Relaxed surfaces of KHf3Sc2B8O2 (P-6m2)

Miller indices refer to the conventional cell with roughly a = 3.1 Å, c = 20.3 Å. A slab's termination, or an adsorbate's site, needn't be the most stable one. Unless it was free, the lattice is the bulk crystal's, which may come from another functional.

A (0001) slab (16 B, 6 Hf, 2 K, 4 O and 4 Sc atoms), relaxed in r2SCAN:
32
Lattice="3.1416 0 0 0 5.4415 0 0 0 35.8207" pbc="T T F"
K 1.571 0.832 7.837
O 0 1.778 9.761
O 1.571 4.58 9.849
Sc 1.571 2.738 10.762
Sc 0 5.438 10.857
B 0 3.628 12.65
B 1.571 0.916 12.675
B 0 1.819 12.71
B 1.571 4.539 12.737
Hf 0 0.004 14.436
Hf 1.571 2.726 14.434
B 1.571 0.911 16.172
B 0 1.818 16.172
B 0 3.633 16.167
B 1.571 4.539 16.178
Hf 0 0.004 17.912
Hf 1.571 2.725 17.908
B 0 1.818 19.643
B 0 3.632 19.649
B 1.571 4.538 19.649
B 1.571 0.912 19.653
Hf 0 0.005 21.387
Hf 1.571 2.725 21.385
B 0 1.818 23.084
B 0 3.637 23.146
B 1.571 4.539 23.111
B 1.571 0.907 23.171
Sc 1.571 2.717 24.963
Sc 0 0.017 25.058
O 0 1.859 25.972
O 1.571 4.499 26.06
K 0 3.553 27.983

A (10-13) slab (40 B, 15 Hf, 5 K, 10 O and 10 Sc atoms), relaxed in r2SCAN with the first 35 atoms held:
80
Lattice="3.1416 0 0 1.5708 21.843 0 0 0 29.8232" pbc="T T F"
B 1.571 17.517 12.56
B 1.571 3.182 12.651
Hf 3.142 1.192 12.827
Hf 3.142 15.568 12.752
O 3.142 6.22 12.897
B 1.571 13.632 12.95
B 3.142 21.081 13.018
B 3.142 13.239 13.77
Sc 1.571 11.233 13.939
B 1.571 20.746 13.861
Hf 3.142 18.793 14.052
Sc 3.142 4.51 14.164
B 1.571 16.844 14.244
B 1.571 2.449 14.312
O 3.142 9.862 14.365
K 1.571 7.702 14.472
B 3.142 16.501 15.084
B 3.142 2.165 15.175
Hf 1.571 14.551 15.276
Hf 1.571 0.175 15.351
O 1.571 5.203 15.421
B 3.142 12.616 15.474
B 1.571 20.064 15.542
B 1.571 12.222 16.293
B 3.142 19.73 16.385
Sc 3.142 10.216 16.463
Hf 1.571 17.776 16.575
Sc 1.571 3.493 16.688
B 3.142 1.433 16.835
B 3.142 15.827 16.768
O 1.571 8.846 16.888
K 3.142 6.685 16.996
B 1.571 15.484 17.607
B 1.571 1.149 17.699
Hf 3.142 13.535 17.8
Hf 3.142 3.101 7.852
B 1.571 1.325 8.07
B 3.142 0.902 8.751
Hf 3.142 20.8 9.023
Sc 3.142 6.296 9.101
B 1.571 4.331 9.256
B 1.571 18.98 9.283
B 3.142 18.532 9.955
B 3.142 4.142 10.127
O 1.571 7.138 10.076
Hf 1.571 16.577 10.227
Hf 1.571 2.166 10.354
B 3.142 0.216 10.482
B 3.142 14.749 10.505
B 1.571 14.35 11.233
B 3.142 21.728 11.323
K 3.142 8.875 11.451
Sc 3.142 12.357 11.47
Sc 1.571 5.493 11.624
Hf 1.571 19.806 11.566
O 1.571 11.047 11.69
B 3.142 17.849 11.703
B 3.142 3.445 11.812
O 3.142 4.191 17.915
Hf 1.571 20.926 17.879
B 1.571 11.638 18.015
B 3.142 19.004 18.146
B 3.142 11.253 18.809
B 1.571 18.573 18.842
Sc 1.571 9.217 18.98
Hf 3.142 16.738 19.082
B 1.571 0.462 19.426
O 3.142 7.898 19.44
B 1.571 14.809 19.399
Sc 3.142 2.731 19.475
K 1.571 5.79 19.516
B 3.142 0.337 19.852
B 3.142 14.351 20.056
Hf 1.571 12.515 20.319
O 1.571 3.49 20.491
B 3.142 10.636 20.637
B 1.571 10.195 21.153
Sc 3.142 8.173 21.523
O 1.571 6.939 21.932
K 3.142 4.76 22.355

A (10-13) slab (56 B, 21 Hf, 7 K, 14 O and 14 Sc atoms), relaxed in r2SCAN with the first 35 atoms held:
112
Lattice="3.1416 0 0 1.5708 21.843 0 0 0 34.8705" pbc="T T F"
B 3.142 16.501 15.084
B 3.142 2.165 15.175
Hf 1.571 14.551 15.276
Hf 1.571 0.175 15.351
O 1.571 5.203 15.421
B 3.142 12.616 15.474
B 1.571 20.064 15.542
B 1.571 12.222 16.293
B 3.142 19.73 16.385
Sc 3.142 10.216 16.463
Hf 1.571 17.776 16.575
Sc 1.571 3.493 16.688
B 3.142 1.433 16.835
B 3.142 15.827 16.768
O 1.571 8.846 16.888
K 3.142 6.685 16.996
B 1.571 15.484 17.607
B 1.571 1.149 17.699
Hf 3.142 13.535 17.8
O 3.142 4.186 17.945
Hf 1.571 21.001 17.875
B 1.571 11.599 17.998
B 3.142 19.048 18.065
B 3.142 11.206 18.817
B 1.571 18.713 18.908
Sc 1.571 9.2 18.987
Hf 3.142 16.76 19.099
Sc 3.142 2.477 19.211
B 1.571 14.81 19.291
B 1.571 0.416 19.359
O 3.142 7.829 19.412
K 1.571 5.669 19.52
B 3.142 14.467 20.131
B 3.142 0.132 20.222
Hf 1.571 12.518 20.323
Hf 3.142 3.068 7.847
B 1.571 1.301 8.079
B 3.142 0.879 8.761
Sc 3.142 6.259 9.049
Hf 3.142 20.793 9.034
B 1.571 4.301 9.243
B 1.571 18.982 9.291
O 1.571 7.126 10.002
B 3.142 18.529 9.963
B 3.142 4.108 10.111
Hf 1.571 16.58 10.237
Hf 1.571 2.145 10.364
B 3.142 0.201 10.495
B 3.142 14.78 10.53
K 3.142 8.917 11.308
B 1.571 14.389 11.262
B 3.142 21.714 11.339
Sc 3.142 12.406 11.458
Sc 1.571 5.472 11.573
O 1.571 11.098 11.649
Hf 1.571 19.798 11.576
B 3.142 17.848 11.704
B 3.142 3.424 11.816
B 1.571 17.512 12.552
B 1.571 3.168 12.671
Hf 3.142 1.161 12.841
O 3.142 6.234 12.784
Hf 3.142 15.603 12.802
B 1.571 13.706 12.963
B 3.142 21.066 13.039
B 3.142 13.248 13.756
Sc 1.571 11.247 13.903
B 1.571 20.742 13.877
Sc 3.142 4.535 14.14
Hf 3.142 18.788 14.066
B 1.571 2.448 14.321
K 1.571 7.758 14.306
O 3.142 9.9 14.281
B 1.571 16.856 14.259
Hf 3.142 19.973 20.421
O 1.571 3.158 20.494
B 3.142 10.588 20.514
B 1.571 18.018 20.601
B 1.571 10.202 21.321
B 3.142 17.67 21.435
Sc 3.142 8.203 21.527
Hf 1.571 15.721 21.581
Sc 1.571 1.462 21.788
B 3.142 13.798 21.832
O 1.571 6.841 21.941
B 1.571 21.226 21.912
K 3.142 4.658 22.05
B 1.571 13.461 22.671
Hf 3.142 11.506 22.81
B 3.142 20.969 22.763
Hf 1.571 18.876 22.931
O 3.142 2.159 23.004
B 1.571 9.62 23.052
B 3.142 16.955 23.182
B 3.142 9.231 23.848
B 1.571 16.528 23.869
Sc 1.571 7.196 24.033
Hf 3.142 14.705 24.129
B 1.571 12.773 24.426
O 3.142 5.871 24.49
B 3.142 20.26 24.488
Sc 3.142 0.686 24.56
K 1.571 3.758 24.589
B 1.571 20.126 24.911
B 3.142 12.313 25.079
Hf 1.571 10.491 25.354
O 1.571 1.45 25.572
B 3.142 8.615 25.675
B 1.571 8.174 26.199
Sc 3.142 6.154 26.575
O 1.571 4.919 26.99
K 3.142 2.746 27.427

A (11-22) slab (56 B, 21 Hf, 7 K, 14 O and 14 Sc atoms), relaxed in r2SCAN:
112
Lattice="5.4415 0 0 0 20.5028 0 0 0 26.3851" pbc="T T F"
K 2.476 10.29 7.105
B 2.001 5.11 8.01
B 3.53 5.137 8.035
Sc 0.118 6.856 8.058
Hf 2.765 16.917 8.092
O 1.627 8.059 8.306
B 4.593 18.448 8.317
B 0.912 18.453 8.323
Hf 2.763 20.238 8.482
B 0.904 1.398 8.82
B 4.606 1.407 8.819
Hf 2.755 3.038 8.941
O 1.662 12.08 8.9
Sc 0.113 13.262 9.015
B 4.601 4.813 9.255
B 0.92 4.931 9.296
B 3.622 15.018 9.396
B 1.891 15.065 9.395
Sc 2.729 6.853 9.545
Hf 0.035 16.588 9.582
O 4.575 7.719 9.674
K 0.722 9.873 9.835
B 1.855 18.314 9.836
B 3.653 18.307 9.842
Hf 0.034 19.981 10.03
B 1.843 1.176 10.316
B 3.662 1.189 10.322
O 4.557 11.93 10.303
Sc 2.73 12.87 10.44
Hf 0.034 2.91 10.536
B 1.861 4.609 10.836
B 3.644 4.659 10.853
B 0.943 14.645 10.878
B 4.547 14.736 10.891
Sc 0.038 6.454 11.127
Hf 2.748 16.395 11.186
O 1.819 7.548 11.353
K 3.584 9.602 11.424
B 0.941 18.06 11.399
B 4.567 18.065 11.4
Hf 2.752 19.772 11.641
B 0.943 0.968 11.878
B 4.564 0.966 11.877
O 1.835 11.564 11.936
Hf 2.75 2.684 12.108
Sc 0.036 12.61 12.096
B 0.932 4.424 12.394
B 4.562 4.369 12.377
B 3.655 14.402 12.438
B 1.847 14.461 12.452
Sc 2.751 6.239 12.714
Hf 0.032 16.135 12.715
O 4.548 7.296 12.892
B 3.665 17.842 12.959
B 1.842 17.851 12.961
K 0.901 9.289 13.193
Hf 0.033 19.54 13.193
B 1.842 0.726 13.424
B 3.665 0.736 13.426
O 4.548 11.282 13.493
Hf 0.032 2.443 13.67
Sc 2.751 12.338 13.671
B 1.847 4.117 13.933
B 3.655 4.175 13.947
B 0.932 14.153 13.991
B 4.562 14.208 14.009
Sc 0.036 5.968 14.289
Hf 2.75 15.894 14.277
O 1.835 7.013 14.449
B 0.943 17.609 14.507
B 4.564 17.611 14.508
Hf 2.752 19.308 14.744
B 0.941 0.517 14.986
B 4.567 0.512 14.985
K 3.584 8.976 14.961
O 1.819 11.029 15.032
Hf 2.748 2.182 15.199
Sc 0.038 12.123 15.258
B 4.547 3.841 15.494
B 0.943 3.932 15.508
B 3.644 13.918 15.532
B 1.861 13.968 15.55
Hf 0.034 15.667 15.849
Sc 2.73 5.707 15.945
O 4.557 6.647 16.082
B 1.843 17.402 16.07
B 3.662 17.388 16.063
Hf 0.034 19.099 16.355
B 1.855 0.263 16.549
B 3.653 0.271 16.543
K 0.722 8.704 16.55
O 4.575 10.859 16.711
Hf 0.035 1.99 16.803
Sc 2.729 11.725 16.84
B 1.891 3.512 16.99
B 3.622 3.559 16.989
B 0.92 13.647 17.089
B 4.601 13.764 17.13
Sc 0.113 5.315 17.371
Hf 2.755 15.54 17.444
O 1.662 6.497 17.485
B 0.904 17.179 17.565
B 4.606 17.17 17.566
Hf 2.763 18.842 17.903
B 0.912 0.124 18.062
B 4.593 0.129 18.068
O 1.627 10.518 18.079
Hf 2.765 1.66 18.293
Sc 0.118 11.721 18.327
B 3.53 13.44 18.35
B 2.001 13.467 18.375
K 2.476 8.287 19.28

A (10-12) slab (32 B, 12 Hf, 4 K, 8 O and 8 Sc atoms), relaxed in r2SCAN with the first 33 atoms held:
64
Lattice="3.1416 0 0 0 20.9787 0 0 0 29.548" pbc="T T F"
Hf 0 19.567 12.133
O 0 6.946 12.5
B 0 14.02 12.522
B 1.571 3.901 12.621
B 1.571 17.655 12.559
Sc 1.571 12.049 12.931
Hf 0 1.947 13.035
B 0 17.416 13.434
B 1.571 0.03 13.46
O 0 10.739 13.519
K 1.571 8.607 13.885
Hf 1.571 15.504 13.859
Sc 0 5.402 13.963
B 0 13.606 14.289
B 0 20.778 14.337
B 1.571 3.374 14.358
Hf 1.571 18.862 14.761
O 1.571 6.241 15.128
B 1.571 13.314 15.149
B 0 3.195 15.249
B 0 16.95 15.187
Sc 0 11.343 15.559
Hf 1.571 1.241 15.663
O 1.571 10.033 16.146
B 1.571 16.71 16.061
B 0 20.303 16.087
K 0 7.902 16.513
Hf 0 14.798 16.487
Sc 1.571 4.696 16.591
B 1.571 12.9 16.916
B 0 2.668 16.985
B 1.571 20.072 16.964
Hf 0 18.156 17.389
Hf 0 3.379 7.894
B 1.571 1.614 8.292
B 0 1.217 9.011
B 1.571 4.65 9.171
Hf 1.571 20.277 9.505
B 0 4.562 9.992
B 0 18.484 9.98
Hf 1.571 2.626 10.484
B 1.571 18.108 10.703
B 0 0.712 10.814
Hf 0 16.168 11.248
Sc 1.571 6.033 11.408
B 1.571 0.472 11.688
B 0 4.077 11.746
B 1.571 14.382 11.742
B 1.571 2.639 17.698
O 0 5.519 17.753
B 0 12.622 17.758
B 1.571 16.253 17.922
Sc 1.571 10.61 18.17
B 0 15.86 18.628
O 0 9.33 18.777
K 1.571 7.175 19.144
Hf 1.571 14.062 19.102
Sc 0 4.05 19.239
B 0 12.208 19.64
B 1.571 11.832 20.211
O 1.571 4.809 20.308
Sc 0 9.824 20.805
O 1.571 8.632 21.342
K 0 6.404 21.938

A (11-22) slab (56 B, 21 Hf, 7 K, 14 O and 14 Sc atoms), relaxed in r2SCAN with the first 42 atoms held:
112
Lattice="5.4415 0 0 0 20.5028 0 0 0 26.2119" pbc="T T F"
Sc 0 6.008 11.219
Hf 2.721 15.863 11.157
O 1.814 7.108 11.389
B 0.907 17.579 11.423
B 4.535 17.584 11.424
K 3.628 9.048 11.69
Hf 2.721 19.299 11.69
B 0.907 0.517 11.957
B 4.535 0.512 11.956
O 1.814 10.988 11.991
Hf 2.721 2.232 12.223
Sc 0 12.088 12.161
B 1.814 13.922 12.446
B 3.628 13.864 12.437
B 4.535 3.933 12.487
B 0.907 3.992 12.496
Hf 0 15.623 12.71
Sc 2.721 5.768 12.771
O 4.535 6.867 12.941
B 1.814 17.343 12.976
B 3.628 17.339 12.976
K 0.907 8.807 13.242
Hf 0 19.059 13.242
B 1.814 0.271 13.508
B 3.628 0.276 13.509
O 4.535 10.748 13.543
Sc 2.721 11.847 13.714
Hf 0 1.992 13.775
B 1.814 3.693 14.039
B 3.628 3.751 14.048
B 0.907 13.623 13.989
B 4.535 13.681 13.998
Sc 0 5.527 14.323
Hf 2.721 15.382 14.262
O 1.814 6.626 14.494
B 0.907 17.098 14.528
B 4.535 17.102 14.529
K 3.628 8.567 14.795
Hf 2.721 18.818 14.795
B 0.907 0.035 15.061
B 4.535 0.031 15.061
O 1.814 10.507 15.095
K 2.727 9.772 7.366
B 0.797 14.64 8.008
B 4.682 14.553 8.032
B 1.976 4.643 8.098
B 3.508 4.674 8.118
Sc 0.094 6.342 8.132
Hf 2.709 16.481 8.061
O 1.593 7.581 8.318
B 0.878 18.073 8.37
B 4.554 18.077 8.369
Hf 2.722 19.795 8.535
B 0.871 0.965 8.912
B 4.579 0.976 8.91
Hf 2.726 2.588 9.039
O 1.704 11.439 8.983
Sc 0.119 12.611 9.072
B 4.574 4.348 9.349
B 3.609 14.432 9.319
B 1.848 14.484 9.314
B 0.895 4.47 9.393
Sc 2.703 6.399 9.608
Hf 5.433 16.183 9.608
O 4.547 7.259 9.725
B 1.818 17.848 9.869
B 3.614 17.842 9.87
K 0.748 9.308 9.996
Hf 5.44 19.541 10.108
B 1.811 0.727 10.4
B 3.63 0.74 10.404
O 4.527 11.327 10.386
Sc 2.716 12.272 10.505
Hf 0.003 2.461 10.645
B 1.833 4.152 10.931
B 3.617 4.204 10.948
B 0.903 14.131 10.899
B 4.541 14.208 10.904
Hf 2.716 1.714 15.287
Sc 0.017 11.6 15.265
B 3.615 13.425 15.533
B 1.814 13.474 15.546
B 4.519 3.393 15.592
B 0.915 3.485 15.602
Hf 5.441 15.143 15.861
Sc 2.703 5.295 16.004
O 4.537 6.216 16.139
B 3.618 16.85 16.094
B 1.823 16.862 16.098
Hf 0.002 18.571 16.403
B 1.822 20.266 16.613
B 3.621 20.273 16.607
K 0.746 8.313 16.655
O 4.539 10.401 16.802
Hf 0.005 1.512 16.885
Sc 2.701 11.404 16.875
B 0.849 13.138 16.987
B 4.554 13.241 17.024
B 1.863 3.05 17.084
B 3.591 3.094 17.082
Sc 0.088 4.885 17.436
Hf 2.719 14.921 17.411
O 1.64 6.066 17.551
B 0.879 16.626 17.585
B 4.567 16.616 17.588
Hf 2.729 18.308 17.931
B 0.876 20.115 18.121
B 4.566 20.119 18.127
O 1.698 10.327 18.256
Sc 0.065 11.371 18.316
Hf 2.733 1.153 18.36
K 2.553 7.951 19.279

A (11-21) slab (56 B, 21 Hf, 7 K, 14 O and 14 Sc atoms), relaxed in r2SCAN with the first 41 atoms held:
112
Lattice="5.4415 0 0 2.7207 20.3215 0 0 0 26.3898" pbc="T T F"
Hf 5.441 19.957 11.181
B 0.907 1.371 11.316
B 4.535 1.367 11.315
Hf 2.721 3.102 11.45
B 4.535 4.818 11.583
B 0.907 4.877 11.587
Sc 2.721 6.669 11.726
O 4.535 7.778 11.812
K 6.348 9.736 11.964
O 4.535 11.693 12.116
Sc 2.721 12.803 12.202
B 6.348 14.594 12.341
B 4.535 14.653 12.345
Hf 2.721 16.369 12.478
B 4.535 18.105 12.613
B 6.348 18.1 12.613
Hf 2.721 19.836 12.747
B 1.814 1.245 12.881
B 3.628 1.25 12.882
Hf 5.441 2.981 13.016
B 1.814 4.697 13.149
B 3.628 4.756 13.153
Sc 5.441 6.548 13.292
O 1.814 7.657 13.378
K 3.628 9.614 13.53
O 1.814 11.572 13.682
Sc 5.441 12.681 13.768
B 3.628 14.473 13.907
B 7.255 14.532 13.911
Hf 5.441 16.248 14.044
B 3.628 17.979 14.179
B 7.255 17.983 14.179
Hf 5.441 19.714 14.313
B 0.907 1.128 14.448
B 4.535 1.124 14.447
Hf 2.721 2.859 14.582
B 0.907 4.634 14.72
B 4.535 4.576 14.715
Sc 2.721 6.426 14.859
O 4.535 7.535 14.944
K 6.348 9.493 15.096
K 5.587 10.077 7.797
Hf 5.455 16.856 7.847
B 3.598 18.406 7.966
B 7.287 18.403 7.962
Hf 5.448 20.216 8.011
B 0.878 1.584 8.23
B 4.566 1.589 8.232
Hf 2.742 3.277 8.275
B 4.613 5 8.56
B 0.827 5.064 8.593
Sc 2.828 6.739 8.567
O 4.335 8.007 8.731
O 4.351 12.024 9.016
Sc 2.811 13.234 9.063
B 6.312 15.017 9.266
B 4.583 15.066 9.262
Hf 2.726 16.611 9.347
B 4.543 18.375 9.482
B 6.343 18.365 9.489
Hf 2.723 20.07 9.564
B 1.825 1.482 9.733
B 3.621 1.485 9.742
Hf 5.447 3.179 9.859
B 1.827 4.877 10
B 3.616 4.956 10.032
Sc 5.432 6.886 10.046
O 1.816 7.791 10.142
K 3.449 9.896 10.212
O 1.795 11.971 10.412
Sc 5.418 12.923 10.513
B 3.634 14.737 10.775
B 7.238 14.835 10.778
Hf 5.437 16.531 10.953
B 3.629 18.221 11.055
B 7.257 18.23 11.055
O 4.519 11.475 15.234
Sc 2.733 12.589 15.358
B 4.555 14.443 15.484
B 6.338 14.388 15.47
Hf 2.725 16.148 15.635
B 4.533 17.896 15.748
B 6.351 17.881 15.745
Hf 2.721 19.608 15.901
B 1.824 0.999 16.027
B 3.621 1.001 16.021
Hf 5.445 2.698 16.157
B 1.826 4.386 16.287
B 3.614 4.469 16.269
Sc 5.428 6.374 16.553
O 1.814 7.275 16.589
K 3.434 9.335 16.831
O 1.819 11.432 16.926
Sc 5.422 12.304 16.966
B 3.616 14.242 17.044
B 7.294 14.366 17.076
B 3.591 17.776 17.25
Hf 5.446 16.151 17.25
B 7.302 17.767 17.252
B 0.878 0.877 17.527
B 4.567 0.881 17.525
Hf 5.44 19.484 17.499
B 4.609 4.281 17.732
B 0.825 4.354 17.706
Hf 2.738 2.544 17.751
Sc 2.818 5.998 17.993
O 4.328 7.268 18.028
O 4.312 11.218 18.328
B 6.227 14.138 18.327
B 4.695 14.169 18.35
Sc 2.813 12.463 18.442
K 5.443 9.133 19.407

A (10-11) slab (32 B, 12 Hf, 4 K, 8 O and 8 Sc atoms), relaxed in r2SCAN with the first 29 atoms held:
64
Lattice="3.1416 0 0 1.5708 20.4425 0 0 0 28.8243" pbc="T T F"
Hf 3.142 15.91 12.043
B 3.142 4.245 12.306
O 1.571 11.141 12.317
Hf 3.142 19.356 12.505
B 1.571 14.084 12.712
Hf 1.571 2.36 12.968
K 3.142 9.075 12.955
B 1.571 17.515 13.173
Sc 1.571 5.905 13.444
B 3.142 0.514 13.635
B 3.142 13.904 13.603
B 3.142 3.945 14.096
B 3.142 17.39 14.071
Sc 1.571 12.002 14.263
B 1.571 0.397 14.535
O 3.142 6.887 14.491
Hf 1.571 15.548 14.739
B 1.571 3.883 15.003
O 3.142 10.779 15.014
Hf 1.571 18.994 15.202
B 3.142 13.721 15.409
Hf 3.142 1.998 15.665
K 1.571 8.712 15.651
B 3.142 17.153 15.87
Sc 3.142 5.543 16.141
B 1.571 0.152 16.332
B 1.571 13.542 16.3
B 1.571 3.583 16.792
B 1.571 17.028 16.768
B 1.571 18.062 8.078
B 3.142 1.266 8.559
B 3.142 17.988 8.572
B 1.571 1.19 9.07
Hf 1.571 16.089 9.389
Hf 1.571 19.697 9.782
B 3.142 14.426 10.115
Hf 3.142 2.754 10.327
B 3.142 17.818 10.446
B 1.571 0.884 10.924
Sc 3.142 6.176 10.875
B 1.571 14.243 10.912
B 1.571 17.712 11.347
B 1.571 4.279 11.417
O 1.571 7.199 11.641
Sc 3.142 12.375 11.676
B 3.142 0.776 11.82
Sc 3.142 11.639 16.942
B 3.142 0.006 17.22
O 1.571 6.516 17.167
Hf 3.142 15.133 17.415
B 3.142 3.528 17.684
O 1.571 10.47 17.727
Hf 3.142 18.633 17.801
B 1.571 13.421 18.204
Hf 1.571 1.595 18.29
K 3.142 8.426 18.314
B 3.142 13.131 18.816
Sc 1.571 5.423 19.012
B 3.142 3.193 19.547
Sc 1.571 11.241 19.67
O 3.142 6.414 19.818
B 1.571 3.18 19.997
O 3.142 10.149 20.371
K 1.571 8.114 21.291

A (10-10) slab (32 B, 12 Hf, 4 K, 8 O and 8 Sc atoms), relaxed in r2SCAN with the first 37 atoms held:
64
Lattice="3.1416 0 0 0 20.2607 0 0 0 30.0706" pbc="T T F"
Hf 0 0 12.315
Hf 0 3.477 12.315
Sc 0 7.054 12.315
Sc 0 13.206 12.315
Hf 0 16.784 12.315
B 1.571 1.736 13.221
B 1.571 5.198 13.221
O 1.571 8.167 13.221
O 1.571 12.094 13.221
B 1.571 15.062 13.221
B 1.571 18.525 13.221
B 0 1.741 14.128
B 0 5.257 14.128
K 0 10.13 14.128
B 0 15.003 14.128
B 0 18.52 14.128
Hf 1.571 0 15.035
Hf 1.571 3.477 15.035
Sc 1.571 7.054 15.035
Sc 1.571 13.206 15.035
Hf 1.571 16.784 15.035
B 0 1.736 15.942
B 0 5.198 15.942
O 0 8.167 15.942
O 0 12.094 15.942
B 0 15.062 15.942
B 0 18.525 15.942
B 1.571 1.741 16.849
B 1.571 5.257 16.849
K 1.571 10.13 16.849
B 1.571 15.003 16.849
B 1.571 18.52 16.849
Hf 0 0 17.756
Hf 0 3.477 17.756
Sc 0 7.054 17.756
Sc 0 13.206 17.756
Hf 0 16.784 17.756
B 1.571 1.848 8.099
B 1.571 18.413 8.099
B 0 1.848 8.6
B 0 18.413 8.6
Hf 1.571 0 9.574
Hf 1.571 3.63 9.651
Hf 1.571 16.63 9.651
B 0 1.788 10.478
B 0 18.473 10.478
B 0 5.184 10.585
B 0 15.076 10.585
B 1.571 1.776 11.385
B 1.571 5.272 11.405
B 1.571 14.988 11.405
B 1.571 18.485 11.385
B 1.571 5.128 18.747
O 1.571 8.141 18.683
O 1.571 12.12 18.683
B 1.571 15.132 18.747
B 0 5.336 19.404
B 0 14.925 19.404
K 0 10.13 19.587
Sc 1.571 7.136 20.506
Sc 1.571 13.125 20.506
O 0 8.15 21.335
O 0 12.111 21.335
K 1.571 10.13 22.489

A (11-25) slab (56 B, 21 Hf, 7 K, 14 O and 14 Sc atoms), relaxed in r2SCAN with the first 43 atoms held:
112
Lattice="5.4415 0 0 2.7207 21.7297 0 0 0 25.627" pbc="T T F"
Hf 2.721 15.081 10.94
B 1.814 2.576 11.146
Sc 5.441 11.178 11.111
B 3.628 2.631 11.167
B 3.628 20.514 11.361
B 7.255 20.51 11.359
K 6.348 7.742 11.464
B 4.535 16.704 11.569
B 6.348 16.7 11.567
Sc 5.441 4.306 11.817
B 1.814 12.909 11.782
B 3.628 12.854 11.761
Hf 2.721 0.403 11.989
O 1.814 5.344 12.219
O 4.535 9.573 12.174
Hf 2.721 18.323 12.196
Hf 5.441 14.514 12.404
B 4.535 2.008 12.611
B 0.907 2.063 12.632
Sc 2.721 10.61 12.576
B 4.535 19.942 12.824
B 6.348 19.946 12.826
K 3.628 7.174 12.929
B 3.628 16.132 13.032
B 7.255 16.137 13.034
B 4.535 12.341 13.247
B 6.348 12.286 13.226
Sc 2.721 3.739 13.282
Hf 2.721 21.565 13.453
O 1.814 9.005 13.638
O 4.535 4.776 13.684
Hf 5.441 17.755 13.661
Hf 2.721 13.946 13.869
Sc 5.441 10.042 14.041
B 1.814 1.44 14.075
B 3.628 1.495 14.097
B 3.628 19.378 14.29
B 7.255 19.374 14.289
K 0.907 6.607 14.393
B 4.535 15.569 14.498
B 6.348 15.565 14.497
B 3.628 11.718 14.69
B 1.814 11.773 14.711
K 1.376 8.483 7.214
O 4.865 7.05 7.767
O 1.599 11.32 7.915
Hf 5.444 20.084 7.898
Hf 2.731 16.273 8.111
Sc 5.51 12.425 8.187
B 1.96 3.623 8.5
B 3.49 3.632 8.512
B 3.596 21.529 8.464
B 7.282 21.531 8.459
B 4.557 17.857 8.656
B 6.329 17.862 8.662
Sc 5.518 5.663 8.773
B 3.596 14.149 8.913
B 1.859 14.179 8.919
Hf 2.722 1.432 8.968
O 4.526 10.974 9.23
Hf 2.721 19.418 9.263
Hf 5.444 15.671 9.438
O 1.754 6.528 9.475
K 3.659 8.425 9.479
Sc 2.677 11.75 9.519
B 4.576 3.119 9.625
B 0.891 3.149 9.667
B 4.533 21.051 9.91
B 6.35 21.056 9.914
B 3.625 17.27 10.108
B 7.257 17.273 10.105
Sc 2.732 5.058 10.327
B 4.525 13.544 10.321
B 6.353 13.466 10.293
Hf 5.442 0.953 10.462
O 4.564 5.873 10.743
Hf 5.441 18.879 10.75
O 1.82 10.257 10.77
Sc 5.454 3.18 14.832
Hf 5.436 20.983 14.874
O 1.846 4.11 15.194
O 4.551 8.46 15.229
Hf 2.721 17.199 15.175
Hf 5.442 13.344 15.306
B 4.526 0.799 15.507
Sc 2.72 9.353 15.52
B 0.907 0.892 15.551
B 4.538 18.811 15.738
B 6.346 18.809 15.734
B 3.612 15.017 16
B 7.273 15.039 16.008
Sc 2.744 2.497 16.18
B 6.335 11.146 16.162
B 4.571 11.231 16.221
K 3.402 5.891 16.437
Hf 2.724 20.42 16.376
O 1.632 7.894 16.454
Hf 5.444 16.672 16.66
Hf 2.72 12.87 16.812
B 1.842 0.237 16.942
B 3.586 0.201 16.909
O 4.546 3.351 16.851
Sc 5.565 8.976 16.978
B 4.665 14.459 17.222
B 6.229 14.476 17.22
B 3.6 18.328 17.186
B 7.28 18.327 17.193
B 1.972 10.721 17.385
B 3.507 10.689 17.365
Sc 5.336 1.667 17.639
Hf 5.448 19.774 17.754
K 5.794 4.972 19.125
